Relaxed surfaces of Cr9Si2BC2O18H6 (P-1)

Miller indices refer to the conventional cell with roughly a = 4.9 Å, b = 4.9 Å, c = 38.1 Å, alpha = 91.6°, beta = 91.1°, gamma = 120.0°. A slab's termination, or an adsorbate's site, needn't be the most stable one. Unless it was free, the lattice is the bulk crystal's, which may come from another functional.

A (001) slab (2 B, 4 C, 18 Cr, 12 H, 36 O and 4 Si atoms), relaxed in r2SCAN+rVV10+U with the first 56 atoms held:
76
Lattice="4.8661 0 0 2.4319 4.2157 0 0 0 50.3213" pbc="T T F"
O 3.229 0.065 12.178
O 5.464 1.423 12.178
O 3.17 2.68 12.178
Cr 3.953 4.2 13.13
Cr 3.954 1.389 13.515
O 2.246 1.308 14.467
O 4.737 2.909 14.467
O 2.444 4.166 14.467
Cr 6.387 2.794 15.543
Cr 3.953 4.2 15.749
O 3.223 0.024 16.718
O 5.502 1.438 16.718
O 3.138 2.705 16.718
Si 3.954 1.389 17.281
C 3.954 1.389 19.122
H 4.455 0.497 19.505
H 2.93 1.401 19.505
H 4.476 2.27 19.505
H 1.017 0.876 21.578
H 3.431 3.319 21.578
H 4.976 4.19 21.578
C 3.952 4.2 21.961
Si 3.952 4.2 23.802
O 2.25 1.35 24.366
O 4.769 2.885 24.366
O 2.404 4.15 24.366
Cr 3.953 1.39 25.332
Cr 6.385 2.795 25.542
O 3.23 0.068 26.616
O 5.458 1.425 26.616
O 3.17 2.677 26.616
Cr 3.951 4.2 27.568
Cr 3.953 1.39 27.953
O 2.225 1.309 28.899
O 4.745 2.928 28.898
O 2.452 4.148 28.897
Cr 6.382 2.795 29.988
Cr 3.952 4.202 30.209
O 3.303 0.157 31.079
B 3.956 1.384 31.123
O 5.342 1.442 31.066
O 3.209 2.569 31.082
B 3.04 2.783 33.636
O 3.787 1.599 33.677
O 1.654 2.725 33.693
O 3.694 4.011 33.68
Cr 5.477 4.181 34.55
Cr 5.48 1.372 34.771
O 4.544 0.02 35.862
O 2.252 1.24 35.861
O 4.772 2.858 35.86
Cr 3.044 2.778 36.806
Cr 5.477 4.183 37.192
O 3.827 1.491 38.143
O 6.404 2.743 38.143
O 3.766 4.099 38.143
H 1.018 0.875 7.138
H 3.434 3.318 7.139
H 4.977 4.19 7.139
C 3.954 4.2 7.521
Si 3.953 4.2 9.362
O 2.252 1.349 9.927
O 4.77 2.884 9.927
O 2.406 4.151 9.927
Cr 3.954 1.389 10.896
Cr 6.387 2.795 11.102
Cr 5.477 1.372 39.217
Cr 3.044 2.778 39.427
O 4.592 0.017 40.394
O 2.227 1.282 40.394
O 4.747 2.817 40.394
Si 5.476 4.183 40.959
C 5.476 4.183 42.801
H 3.563 0.849 43.183
H 5.981 3.293 43.183
H 4.453 4.191 43.184

A (001) slab (2 B, 4 C, 18 Cr, 12 H, 36 O and 4 Si atoms), relaxed in r2SCAN+rVV10+U:
76
Lattice="4.8661 0 0 2.4319 4.2157 0 0 0 49.8804" pbc="T T F"
O 2.171 1.226 7.181
O 4.691 3.034 7.181
O 2.563 4.161 7.181
B 3.952 4.212 7.157
Cr 3.953 1.402 8.051
Cr 6.386 2.807 8.268
O 3.249 0.076 9.362
O 5.453 1.453 9.362
O 3.158 2.674 9.362
Cr 3.952 4.212 10.308
Cr 3.953 1.401 10.693
O 2.243 1.318 11.645
O 4.735 2.925 11.645
O 2.446 4.177 11.645
Cr 6.386 2.806 12.719
Cr 3.952 4.212 12.929
O 3.223 0.035 13.896
O 5.5 1.451 13.895
O 3.136 2.716 13.896
Si 3.953 1.401 14.46
C 3.953 1.4 16.3
H 4.456 0.508 16.682
H 2.93 1.41 16.683
H 4.474 2.28 16.684
H 1.018 0.877 18.759
H 3.433 3.32 18.757
H 4.976 4.192 18.757
C 3.953 4.201 19.14
Si 3.953 4.2 20.981
O 2.252 1.349 21.545
O 4.77 2.884 21.545
O 2.406 4.151 21.545
Cr 3.954 1.389 22.514
Cr 6.387 2.794 22.72
O 3.229 0.065 23.796
O 5.464 1.423 23.796
O 3.17 2.679 23.796
Cr 3.953 4.199 24.748
Cr 3.954 1.389 25.133
O 2.246 1.308 26.085
O 4.738 2.909 26.085
O 2.444 4.165 26.085
Cr 6.387 2.794 27.161
Cr 3.953 4.199 27.367
O 3.223 0.023 28.336
O 5.502 1.437 28.336
O 3.138 2.704 28.336
Si 3.954 1.388 28.9
C 3.954 1.387 30.74
H 4.458 0.496 31.122
H 2.931 1.397 31.123
H 4.475 2.268 31.123
H 1.02 0.866 33.198
H 3.433 3.309 33.197
H 4.978 4.179 33.197
C 3.954 4.189 33.58
Si 3.955 4.188 35.421
O 2.252 1.338 35.985
O 4.772 2.873 35.985
O 2.407 4.138 35.985
Cr 3.955 1.378 36.951
Cr 6.388 2.783 37.161
O 3.233 0.056 38.235
O 5.461 1.412 38.236
O 3.173 2.665 38.236
Cr 3.954 4.188 39.188
Cr 3.955 1.378 39.572
O 2.227 1.297 40.519
O 4.749 2.915 40.519
O 2.455 4.136 40.519
Cr 6.388 2.782 41.612
Cr 3.954 4.188 41.83
O 3.305 0.148 42.699
B 3.955 1.377 42.724
O 5.345 1.428 42.699
O 3.216 2.555 42.699
